Relaxed crystal structures

Cu2BeBr4 (I-42m), relaxed in r2SCAN:
{"group": "I-42m", "cell": {"a": 5.664, "c": 10.385}, "sites": [["Cu", "4d", 0, 0.5, 0.25], ["Be", "2a", 0, 0, 0], ["Br", "8i", 0.2299, 0.2299, 0.1156]]}

AgBr (Fm-3m), relaxed in r2SCAN:
{"group": "Fm-3m", "cell": {"a": 5.785}, "sites": [["Ag", "4a", 0, 0, 0], ["Br", "4b", 0.5, 0.5, 0.5]]}

TlBr (Pm-3m), relaxed in r2SCAN:
{"group": "Pm-3m", "cell": {"a": 3.997}, "sites": [["Tl", "1a", 0, 0, 0], ["Br", "1b", 0.5, 0.5, 0.5]]}

InBr (Cmcm), relaxed in r2SCAN:
{"group": "Cmcm", "cell": {"a": 4.576, "b": 12.423, "c": 4.579}, "sites": [["In", "4c", 0, 0.3927, 0.25], ["Br", "4c", 0, 0.1523, 0.25]]}

TlCuBr4 (P4/m), relaxed in r2SCAN:
{"group": "P4/m", "cell": {"a": 6.784, "c": 4.38}, "sites": [["Cu", "1a", 0, 0, 0], ["Tl", "1d", 0.5, 0.5, 0.5], ["Br", "4j", 0.293, 0.1804, 0]]}

InBr (P4mm), relaxed in r2SCAN:
{"group": "P4mm", "cell": {"a": 3.979, "c": 4.064}, "sites": [["In", "1a", 0, 0, 0.05], ["Br", "1b", 0.5, 0.5, 0.4481]]}

TlInBr2 (Amm2), relaxed in r2SCAN:
{"group": "Amm2", "cell": {"a": 4.733, "b": 4.511, "c": 12.554}, "sites": [["In", "2a", 0, 0, 0.392], ["Br", "2a", 0, 0, 0.1623], ["Tl", "2b", 0.5, 0, 0.609], ["Br", "2b", 0.5, 0, 0.8669]]}

PbBr2 (Fm-3m), relaxed in r2SCAN:
{"group": "Fm-3m", "cell": {"a": 7.369}, "sites": [["Pb", "4a", 0, 0, 0], ["Br", "8c", 0.25, 0.25, 0.25]]}

SnBr2 (Pmn21), relaxed in r2SCAN:
{"group": "Pmn2_1", "cell": {"a": 4.384, "b": 7.159, "c": 6.83}, "sites": [["Sn", "2a", 0, 0.2541, 0.04], ["Br", "2a", 0, 0.5841, 0.2863], ["Br", "2a", 0, 0.9038, 0.7776]]}

SnBr2 (C2/c), relaxed in r2SCAN:
{"group": "C2/c", "cell": {"a": 9.722, "b": 7.586, "c": 7.199, "beta": 107.25}, "sites": [["Sn", "4e", 0, 0.1502, 0.25], ["Br", "8f", 0.1722, 0.0988, 0.6651]]}

Tl2PbTeBr2 (I4/mmm), relaxed in r2SCAN:
{"group": "I4/mmm", "cell": {"a": 4.665, "c": 20.106}, "sites": [["Pb", "2a", 0, 0, 0], ["Te", "2b", 0, 0, 0.5], ["Br", "4e", 0, 0, 0.1529], ["Tl", "4e", 0, 0, 0.3352]]}

Tl2PbTeBr2 (P3m1), relaxed in r2SCAN:
{"group": "P3m1", "cell": {"a": 4.637, "c": 11.808}, "sites": [["Te", "1a", 0, 0, 0], ["Pb", "1b", "1/3", "2/3", 0.1382], ["Br", "1c", "2/3", "1/3", 0.3095], ["Tl", "1a", 0, 0, 0.4791], ["Br", "1b", "1/3", "2/3", 0.6445], ["Tl", "1c", "2/3", "1/3", 0.8129]]}

Tl2SnTeBr2 (P3m1), relaxed in r2SCAN:
{"group": "P3m1", "cell": {"a": 4.564, "c": 11.948}, "sites": [["Te", "1a", 0, 0, 0], ["Sn", "1b", "1/3", "2/3", 0.132], ["Br", "1c", "2/3", "1/3", 0.3044], ["Tl", "1a", 0, 0, 0.4684], ["Br", "1b", "1/3", "2/3", 0.6424], ["Tl", "1c", "2/3", "1/3", 0.8058]]}

TlInBr2 (Pmma), relaxed in r2SCAN:
{"group": "Pmma", "cell": {"a": 4.743, "b": 4.52, "c": 12.512}, "sites": [["In", "2e", 0.25, 0, 0.3923], ["Br", "2e", 0.25, 0, 0.1492], ["Tl", "2f", 0.25, 0.5, 0.8885], ["Br", "2f", 0.25, 0.5, 0.644]]}

TlInBr2 (R-3m), relaxed in r2SCAN:
{"group": "R-3m", "cell": {"a": 4.71, "c": 23.034}, "sites": [["Tl", "3a", 0, 0, 0], ["In", "3b", 0, 0, 0.5], ["Br", "6c", 0, 0, 0.2492]]}
